Relaxed structures from a DFT study of the fcc Cu(111) / 7 atomic planes of Ta-terminated rock-salt TaN(111) / 3 atomic planes of bcc Ta(110) / fcc Cu(111) junction

They can include metastable forms and reference structures, such as a clean host or a free molecule. Learned potentials proposed many of the starting structures, and made any amorphous part.

The stack (Cu189N39Ta94), relaxed in r2SCAN under constraints:
322
Lattice="11.0638 0 0 -5.1997 9.7055 0 0 0 49" pbc="T T F"
Cu 9.764 0.324 6.5
Cu 5.414 0.835 6.5
Cu 1.064 1.346 6.5
Cu 7.778 1.856 6.5
Cu 3.428 2.367 6.5
Cu -0.921 2.878 6.5
Cu 5.793 3.389 6.5
Cu 1.443 3.9 6.5
Cu 8.157 4.41 6.5
Cu 3.807 4.921 6.5
Cu -0.543 5.432 6.5
Cu 6.171 5.943 6.5
Cu 1.821 6.454 6.5
Cu -2.528 6.964 6.5
Cu 4.186 7.475 6.5
Cu -0.164 7.986 6.5
Cu -4.514 8.497 6.5
Cu 2.2 9.008 6.5
Cu -2.15 9.519 6.5
Cu 8.284 0.463 8.548
Cu 3.934 0.974 8.548
Cu -0.416 1.485 8.548
Cu 6.298 1.996 8.548
Cu 1.948 2.507 8.548
Cu 8.662 3.018 8.548
Cu 4.313 3.528 8.548
Cu -0.037 4.039 8.548
Cu 6.677 4.55 8.548
Cu 2.327 5.061 8.548
Cu -2.023 5.572 8.548
Cu 4.691 6.082 8.548
Cu 0.341 6.593 8.548
Cu 7.055 7.104 8.548
Cu 2.706 7.615 8.548
Cu -1.644 8.126 8.548
Cu 5.07 8.636 8.548
Cu 0.72 9.147 8.548
Cu -3.63 9.658 8.548
Cu 0.091 0.102 10.587
Cu 6.822 0.588 10.615
Cu 2.441 1.101 10.57
Cu 9.186 1.632 10.573
Cu 4.83 2.122 10.574
Cu 0.476 2.642 10.582
Cu 7.183 3.159 10.552
Cu 2.832 3.66 10.559
Cu -1.511 4.186 10.588
Cu 5.193 4.7 10.553
Cu 0.826 5.198 10.603
Cu 7.568 5.704 10.563
Cu 3.192 6.233 10.609
Cu -1.13 6.753 10.617
Cu 5.57 7.238 10.584
Cu 1.227 7.767 10.635
Cu -3.133 8.264 10.563
Cu 3.608 8.765 10.619
Cu -0.748 9.314 10.626
Cu 9.675 0.309 12.65
Cu 7.736 1.847 12.581
Cu 3.339 2.198 12.569
Cu -0.95 2.833 12.628
Cu 5.7 3.328 12.569
Cu 1.411 3.779 12.606
Cu 8.051 4.305 12.618
Cu 3.744 4.79 12.578
Cu 6.108 5.834 12.609
Cu -2.698 6.869 12.6
Cu 6.395 8.433 12.606
Cu -2.319 9.382 12.61
Cu 5.428 0.812 12.737
Cu 0.968 1.257 12.668
Cu -0.715 5.361 12.702
Cu 1.669 6.303 12.671
Cu 4.131 7.303 12.721
Cu -0.285 7.963 12.695
Cu 2.209 8.899 12.709
Cu 4.442 2.699 14.645
Cu 3.875 0.402 14.659
Cu 7.985 0.833 14.738
Cu 2.016 2.269 14.747
Cu 6.814 2.965 14.694
Cu 9.103 3.517 14.748
Cu 0.285 4.204 14.694
Cu 2.612 4.766 14.685
Cu 5.127 4.995 14.704
Cu 7.811 5.555 14.732
Cu 0.116 6.595 14.734
Cu 2.612 7.215 14.724
Cu 6.154 7.223 14.704
Cu -2.04 7.786 14.727
Cu 0.817 9.009 14.712
Cu -3.897 9.5 14.748
Cu -0.514 1.54 14.772
Cu 4.427 8.806 14.752
Ta 5.676 1.358 16.65
Ta -1.458 5.252 16.73
Ta 4.47 6.629 16.722
Ta 6.605 4.421 16.849
Ta -0.493 8.187 16.849
Ta 2.452 8.854 16.811
Ta 2.658 0.661 16.883
Ta 8.634 2.16 16.941
Ta 0.521 2.885 16.862
Ta 3.617 3.742 16.877
Ta 1.543 5.943 16.864
Ta -3.498 7.424 16.897
Ta 5.529 9.594 16.93
N 8.956 0.312 18.011
N 3.983 1.922 17.983
N 6.823 2.579 18.026
N 1.803 4.116 18.032
N 5.737 7.766 18.039
N -0.991 3.585 18.144
N 7.939 5.68 18.108
N -0.242 6.381 18.063
N 1.057 1.305 18.19
N 5 5.011 18.17
N 2.949 7.213 18.165
N -2.11 8.704 18.213
N 0.832 9.463 18.174
Ta 8.253 3.851 19.172
Ta 1.147 7.586 19.247
Ta -0.796 1.674 19.286
Ta 5.198 3.148 19.331
Ta 3.186 5.349 19.3
Ta -3.958 9.141 19.257
Ta 7.466 1 19.429
Ta 4.371 0.394 19.487
Ta 2.405 2.578 19.46
Ta 0.325 4.824 19.477
Ta 6.366 6.327 19.516
Ta -1.829 6.893 19.497
Ta 4.291 8.506 19.489
N 2.52 0.693 20.493
N 0.544 2.908 20.543
N -1.527 5.004 20.517
N 6.623 4.425 20.579
N 4.477 6.624 20.564
N -0.431 8.278 20.638
N 2.395 8.867 20.565
N 10.867 0.146 20.749
N 5.816 1.607 20.74
N 8.74 2.345 20.739
N 1.731 6.138 20.744
N 3.775 3.913 20.82
N -3.355 7.721 20.78
Ta 9.014 0.44 21.801
Ta 1.883 4.277 21.847
Ta -3.062 5.81 21.836
Ta -0.157 6.422 21.795
Ta 3.948 2 21.856
Ta 5.879 7.926 21.863
Ta 1.169 1.388 22.022
Ta -0.905 3.644 22.01
Ta 5.091 5.152 22.045
Ta 3.028 7.379 22.021
Ta -2.019 8.988 21.994
Ta 0.847 9.541 22.004
Ta 7.069 2.916 22.067
N -0.65 1.788 23.114
N -1.741 7.103 23.123
N 1.153 7.702 23.088
N 7.521 1.108 23.195
N 2.438 2.712 23.246
N 5.274 3.218 23.177
N 8.419 4.106 23.233
N 3.232 5.549 23.204
N -3.848 9.267 23.155
N 4.418 0.531 23.35
N 0.344 4.946 23.286
N 6.491 6.4 23.29
N 4.415 8.575 23.26
Ta -0.436 8.393 24.429
Ta 2.658 9.006 24.41
Ta 10.77 0.106 24.533
Ta 2.612 0.925 24.529
Ta 5.899 1.533 24.501
Ta 8.866 2.347 24.54
Ta 0.688 3.168 24.5
Ta 3.726 3.869 24.509
Ta 6.696 4.523 24.507
Ta -1.434 5.36 24.518
Ta 4.727 6.731 24.495
Ta -3.33 7.626 24.535
Ta 1.562 6.222 24.579
Ta 8.58 0.586 26.873
Ta 0.057 1.677 26.902
Ta 2.505 2.997 26.948
Ta 7.352 5.987 26.885
Ta -1.179 7.092 26.895
Ta -4.457 8.681 26.942
Ta 1.063 8.725 26.874
Ta 3.302 0.138 27.003
Ta 7.87 3.289 26.976
Ta -0.557 4.371 26.974
Ta 4.819 4.795 26.958
Ta 4.003 7.566 26.961
Ta 5.387 1.963 27.108
Ta 1.873 5.779 27.189
Ta 1.64 1.004 29.322
Ta 7.084 1.14 29.313
Ta 9.501 2.456 29.323
Ta 0.915 3.754 29.346
Ta -2.165 5.216 29.341
Ta 5.696 6.67 29.289
Ta -2.892 7.955 29.279
Ta 2.584 8.061 29.296
Ta -0.444 9.354 29.284
Ta 5.043 9.428 29.286
Ta 4.005 2.46 29.356
Ta 6.412 3.926 29.366
Ta 3.319 5.235 29.369
Ta 0.242 6.567 29.361
Ta 3.241 0.315 31.586
Ta 8.631 0.392 31.617
Ta -0.017 1.68 31.647
Ta 5.631 1.791 31.613
Ta 1.78 5.908 31.635
Ta 7.242 5.992 31.613
Ta -1.336 7.3 31.608
Ta 4.169 7.375 31.587
Ta -4.422 8.692 31.569
Ta 1.062 8.712 31.608
Ta 2.405 3.045 31.686
Ta 8.031 3.193 31.668
Ta -0.6 4.496 31.675
Ta 4.777 4.608 31.68
Cu 2.101 0.869 33.847
Cu 5.597 6.936 33.79
Cu -3.11 7.962 33.772
Cu -0.793 9.028 33.813
Cu 5.64 9.539 33.849
Cu 6.694 0.432 33.869
Cu 4.474 1.871 33.916
Cu 3.22 5.952 33.876
Cu 1.096 7.398 33.922
Cu 3.356 8.496 33.882
Cu 9.047 1.504 33.959
Cu 0.379 2.553 34.048
Cu 6.922 2.865 34.004
Cu -1.676 3.893 34.025
Cu 0.785 4.934 33.978
Cu -1.22 6.337 34
Cu 7.499 5.349 34.071
Cu 2.778 3.547 34.155
Cu 5.154 4.434 34.176
Cu 6.361 8.173 35.898
Cu -2.36 9.181 35.9
Cu 5.186 0.48 35.955
Cu 0.801 0.985 35.991
Cu 7.549 1.493 36.026
Cu 3.151 1.982 36.036
Cu 1.643 6.112 36.018
Cu -2.724 6.645 36.015
Cu 4.009 7.154 35.95
Cu -0.377 7.646 35.983
Cu 1.964 8.663 35.975
Cu 4.317 9.68 35.979
Cu -1.14 2.528 36.076
Cu 5.525 2.978 36.086
Cu 1.239 3.577 36.117
Cu 7.915 4.014 36.088
Cu 3.63 4.63 36.133
Cu -0.748 5.061 36.069
Cu 5.996 5.654 36.082
Cu 3.721 0.613 38.048
Cu 4.876 8.298 38.034
Cu -3.832 9.31 38.029
Cu 8.072 0.106 38.063
Cu 10.429 1.123 38.076
Cu 6.078 1.627 38.081
Cu 1.718 2.141 38.089
Cu 8.438 2.656 38.098
Cu 4.075 3.167 38.098
Cu -0.261 3.693 38.107
Cu 6.443 4.202 38.09
Cu 2.112 4.735 38.108
Cu -2.247 5.235 38.077
Cu 4.491 5.774 38.1
Cu 0.133 6.263 38.066
Cu 6.858 6.792 38.074
Cu 2.509 7.283 38.051
Cu -1.848 7.796 38.051
Cu 0.511 8.801 38.052
Cu 6.59 0.261 40.113
Cu 2.24 0.771 40.113
Cu 8.954 1.282 40.113
Cu 4.604 1.793 40.113
Cu 0.254 2.304 40.113
Cu 6.968 2.815 40.113
Cu 2.618 3.326 40.113
Cu -1.732 3.836 40.113
Cu 4.982 4.347 40.113
Cu 0.633 4.858 40.113
Cu 7.347 5.369 40.113
Cu 2.997 5.88 40.113
Cu -1.353 6.39 40.113
Cu 5.361 6.901 40.113
Cu 1.011 7.412 40.113
Cu -3.339 7.923 40.113
Cu 3.375 8.434 40.113
Cu -0.974 8.945 40.113
Cu 5.74 9.455 40.113
Cu 5.11 0.4 42.161
Cu 0.76 0.911 42.161
Cu 7.474 1.422 42.161
Cu 3.124 1.933 42.161
Cu -1.226 2.443 42.161
Cu 5.488 2.954 42.161
Cu 1.138 3.465 42.161
Cu 7.852 3.976 42.161
Cu 3.503 4.487 42.161
Cu -0.847 4.998 42.161
Cu 5.867 5.508 42.161
Cu 1.517 6.019 42.161
Cu -2.833 6.53 42.161
Cu 3.881 7.041 42.161
Cu -0.469 7.552 42.161
Cu 6.245 8.062 42.161
Cu 1.896 8.573 42.161
Cu -2.454 9.084 42.161
Cu 4.26 9.595 42.161

The stack (Cu190N39Ta94), relaxed in r2SCAN under constraints:
323
Lattice="11.0638 0 0 -5.1997 9.7055 0 0 0 49" pbc="T T F"
Cu 9.764 0.324 6.5
Cu 5.414 0.835 6.5
Cu 1.064 1.346 6.5
Cu 7.778 1.856 6.5
Cu 3.428 2.367 6.5
Cu -0.921 2.878 6.5
Cu 5.793 3.389 6.5
Cu 1.443 3.9 6.5
Cu 8.157 4.41 6.5
Cu 3.807 4.921 6.5
Cu -0.543 5.432 6.5
Cu 6.171 5.943 6.5
Cu 1.821 6.454 6.5
Cu -2.528 6.964 6.5
Cu 4.186 7.475 6.5
Cu -0.164 7.986 6.5
Cu -4.514 8.497 6.5
Cu 2.2 9.008 6.5
Cu -2.15 9.519 6.5
Cu 8.284 0.463 8.548
Cu 3.934 0.974 8.548
Cu -0.416 1.485 8.548
Cu 6.298 1.996 8.548
Cu 1.948 2.507 8.548
Cu 8.662 3.018 8.548
Cu 4.313 3.528 8.548
Cu -0.037 4.039 8.548
Cu 6.677 4.55 8.548
Cu 2.327 5.061 8.548
Cu -2.023 5.572 8.548
Cu 4.691 6.082 8.548
Cu 0.341 6.593 8.548
Cu 7.055 7.104 8.548
Cu 2.706 7.615 8.548
Cu -1.644 8.126 8.548
Cu 5.07 8.636 8.548
Cu 0.72 9.147 8.548
Cu -3.63 9.658 8.548
Cu 0.067 0.056 10.547
Cu 2.452 1.113 10.529
Cu -0.724 9.287 10.544
Cu 6.826 0.61 10.591
Cu 9.16 1.618 10.613
Cu 4.838 2.169 10.56
Cu 0.452 2.649 10.579
Cu 7.199 3.174 10.64
Cu 2.825 3.71 10.551
Cu -1.514 4.18 10.649
Cu 5.206 4.717 10.61
Cu 0.844 5.21 10.609
Cu 7.576 5.707 10.643
Cu 3.211 6.234 10.595
Cu -1.118 6.726 10.612
Cu 5.572 7.224 10.595
Cu 1.245 7.755 10.586
Cu -3.122 8.236 10.566
Cu 3.587 8.756 10.585
Cu 0.941 1.165 12.514
Cu 3.294 2.338 12.492
Cu -2.175 9.422 12.491
Cu 9.673 0.153 12.628
Cu 5.339 0.82 12.564
Cu 1.309 3.774 12.625
Cu 3.667 4.862 12.648
Cu -0.173 7.942 12.628
Cu 6.492 8.348 12.603
Cu 7.653 1.767 12.713
Cu -1.041 2.696 12.697
Cu 5.667 3.386 12.668
Cu -0.582 5.312 12.733
Cu 6.117 5.886 12.726
Cu 1.739 6.373 12.68
Cu -2.506 6.888 12.683
Cu 4.102 7.361 12.682
Cu 2.134 8.918 12.655
Cu 8.094 4.325 12.766
Cu 3.769 1.055 14.436
Cu 1.675 2.224 14.537
Cu -3.537 9.475 14.5
Cu 8.293 0.333 14.723
Cu -0.457 1.069 14.736
Cu 3.877 3.467 14.692
Cu -1.48 8.298 14.709
Cu 0.727 9.395 14.682
Cu 6.005 2.148 14.753
Cu -0.245 3.664 14.819
Cu 6.592 4.56 14.839
Cu 1.928 4.909 14.756
Cu -1.929 5.481 14.848
Cu 4.546 5.881 14.77
Cu 0.276 6.668 14.764
Cu 7.281 7.035 14.785
Cu 2.655 7.539 14.795
Cu 5.184 8.309 14.774
Cu 8.478 2.83 14.868
Ta 4.259 0.608 16.836
Ta 7.14 1.299 16.903
Ta 2.126 3.041 16.873
Ta 0.034 5.151 16.948
Ta 3.031 5.867 16.928
Ta 1.02 8.115 16.887
Ta -4.22 9.513 16.915
Ta -0.956 2.141 17.022
Ta 5.084 3.663 16.986
Ta 8.077 4.4 17.015
Ta 5.959 6.598 16.964
Ta -2.056 7.314 16.986
Ta 3.889 8.813 16.976
N 0.904 1.639 17.964
N -2.376 9.212 18.027
N 3.667 2.212 18.131
N 6.786 3.073 18.111
N -0.248 6.917 18.101
N 2.575 7.501 18.246
N 5.794 0.14 18.271
N 8.799 0.963 18.285
N -1.329 3.904 18.283
N 1.691 4.659 18.277
N 4.697 5.453 18.322
N 7.648 6.093 18.303
N 5.597 8.312 18.296
Ta 10.616 0.496 19.394
Ta 5.424 2.019 19.448
Ta 0.393 3.24 19.397
Ta 3.463 4.027 19.354
Ta -1.558 5.768 19.449
Ta -3.636 7.944 19.405
Ta -0.801 8.526 19.426
Ta 2.38 9.283 19.447
Ta 2.331 1.063 19.49
Ta 6.39 4.748 19.547
Ta 8.298 2.73 19.61
Ta 1.218 6.387 19.633
Ta 4.203 7.192 19.647
N 4.158 0.644 20.562
N -0.967 2.128 20.732
N 2.106 2.982 20.747
N 8.171 4.599 20.732
N -0.071 4.907 20.738
N 2.976 5.705 20.694
N 6.069 6.623 20.728
N 7.073 1.335 20.774
N 0.949 8.295 20.77
N 4.026 9.119 20.794
N -4.249 9.436 20.813
N 4.996 3.721 20.894
N -2.096 7.355 20.872
Ta 0.843 1.6 21.907
Ta -0.231 6.816 21.921
Ta 2.733 7.639 21.939
Ta -2.422 9.279 21.925
Ta 3.762 2.284 22.013
Ta 6.835 3.236 21.981
Ta 5.645 0.295 22.123
Ta -1.451 3.78 22.078
Ta 1.597 4.759 22.095
Ta 4.6 5.551 22.119
Ta 5.498 8.267 22.074
Ta 8.795 1.071 22.183
Ta 7.66 6.1 22.205
N 0.368 3.328 23.212
N -3.712 7.96 23.216
N -0.746 8.595 23.207
N 10.555 0.41 23.319
N 5.484 2.08 23.347
N 3.327 4.137 23.257
N -1.569 5.611 23.255
N 1.406 6.516 23.329
N 2.204 9.398 23.265
N 2.434 1.179 23.358
N 6.24 4.884 23.364
N 8.314 2.805 23.52
N 4.192 7.273 23.476
Ta -2.015 7.378 24.509
Ta 4.183 0.717 24.621
Ta -0.981 2.171 24.579
Ta 2.037 2.893 24.612
Ta 7.997 4.623 24.618
Ta 0.13 5.132 24.567
Ta 5.959 6.739 24.575
Ta 0.891 8.158 24.614
Ta -3.967 9.575 24.613
Ta 7.102 1.535 24.693
Ta 4.921 3.702 24.666
Ta 3.032 5.983 24.684
Ta 3.871 9.05 24.667
Ta 8.845 1.24 27.047
Ta 0.081 3.031 27.041
Ta 2.546 4.299 27.018
Ta 5.095 5.407 27.024
Ta -0.766 5.808 27.043
Ta -3.641 6.967 27.007
Ta -1.378 8.582 26.985
Ta 1.153 9.681 27.003
Ta 3.119 1.589 27.054
Ta 5.746 2.667 27.115
Ta 1.819 6.979 27.054
Ta 4.391 8.097 27.14
Ta 0.634 0.204 27.191
Ta 8.157 4.017 27.254
Ta 4.743 0.743 29.415
Ta 10.316 0.734 29.432
Ta 1.643 2.2 29.431
Ta 4.119 3.486 29.45
Ta 3.409 6.237 29.433
Ta -2.179 6.318 29.398
Ta 5.862 7.617 29.42
Ta 0.264 7.709 29.391
Ta 2.74 9 29.406
Ta -2.874 9.11 29.42
Ta 7.238 2.063 29.45
Ta -1.417 3.535 29.491
Ta 6.54 4.827 29.482
Ta 0.941 4.972 29.453
Ta 6.396 0.017 31.676
Ta 0.781 0.05 31.722
Ta 8.838 1.385 31.722
Ta -0.641 5.699 31.738
Ta -3.704 6.981 31.706
Ta 1.83 7.025 31.725
Ta 4.283 8.336 31.731
Ta -1.283 8.414 31.676
Ta 3.159 1.417 31.751
Ta 5.618 2.714 31.785
Ta 0.149 2.881 31.752
Ta 2.564 4.228 31.772
Ta 8.026 4.172 31.807
Ta 4.981 5.537 31.756
Cu 5.245 0.678 33.93
Cu -2.315 6.766 33.939
Cu 0.052 7.776 33.88
Cu 2.393 8.838 33.904
Cu 9.888 0.211 33.963
Cu 1.121 1.311 34.032
Cu 7.599 1.721 33.969
Cu 6.333 5.781 34.042
Cu 6.525 8.256 33.987
Cu -2.272 9.342 33.953
Cu 3.503 2.366 34.136
Cu -1.055 2.698 34.063
Cu 1.423 3.707 34.118
Cu 3.871 4.75 34.113
Cu 1.882 6.138 34.132
Cu 4.227 7.168 34.061
Cu 5.879 3.395 34.236
Cu -0.461 5.172 34.223
Cu 8.249 4.308 34.323
Cu 8.333 0.305 36.036
Cu -1.556 7.997 36.023
Cu 0.79 9.005 35.997
Cu 3.946 0.802 36.084
Cu -0.376 1.314 36.106
Cu 6.295 1.807 36.116
Cu 0.409 6.466 36.143
Cu 7.152 6.965 36.092
Cu 2.757 7.46 36.096
Cu 5.107 8.471 36.078
Cu -3.61 9.494 36.075
Cu 1.993 2.337 36.168
Cu 8.659 2.797 36.182
Cu 4.366 3.383 36.222
Cu -0.019 3.816 36.198
Cu 2.373 4.865 36.189
Cu -1.932 5.471 36.23
Cu 4.771 5.917 36.155
Cu 6.746 4.43 36.261
Cu 6.868 0.43 38.145
Cu -3.045 8.117 38.149
Cu -0.684 9.128 38.137
Cu 2.51 0.935 38.176
Cu 9.223 1.439 38.179
Cu 4.865 1.952 38.191
Cu 0.517 2.463 38.203
Cu 7.219 2.973 38.208
Cu 2.878 3.498 38.217
Cu -1.48 4.006 38.205
Cu 5.246 4.54 38.226
Cu 0.89 5.045 38.191
Cu 7.627 5.583 38.22
Cu 3.266 6.075 38.181
Cu -1.064 6.611 38.198
Cu 5.647 7.098 38.168
Cu 1.294 7.615 38.165
Cu 3.652 8.617 38.155
Cu -5.049 9.627 38.164
Cu 9.736 0.072 40.223
Cu 5.386 0.583 40.223
Cu 1.036 1.093 40.223
Cu 7.75 1.604 40.223
Cu 3.4 2.115 40.223
Cu -0.95 2.626 40.223
Cu 5.764 3.137 40.223
Cu 1.415 3.647 40.223
Cu 8.129 4.158 40.223
Cu 3.779 4.669 40.223
Cu -0.571 5.18 40.223
Cu 6.143 5.691 40.223
Cu 1.793 6.202 40.223
Cu -2.557 6.712 40.223
Cu 4.157 7.223 40.223
Cu -0.192 7.734 40.223
Cu 6.522 8.245 40.223
Cu 2.172 8.756 40.223
Cu -2.178 9.266 40.223
Cu 8.256 0.211 42.272
Cu 3.906 0.722 42.272
Cu -0.444 1.233 42.272
Cu 6.27 1.744 42.272
Cu 1.92 2.255 42.272
Cu 8.634 2.765 42.272
Cu 4.285 3.276 42.272
Cu -0.065 3.787 42.272
Cu 6.649 4.298 42.272
Cu 2.299 4.809 42.272
Cu -2.051 5.319 42.272
Cu 4.663 5.83 42.272
Cu 0.313 6.341 42.272
Cu 7.027 6.852 42.272
Cu 2.677 7.363 42.272
Cu -1.672 7.873 42.272
Cu 5.042 8.384 42.272
Cu 0.692 8.895 42.272
Cu -3.658 9.406 42.272
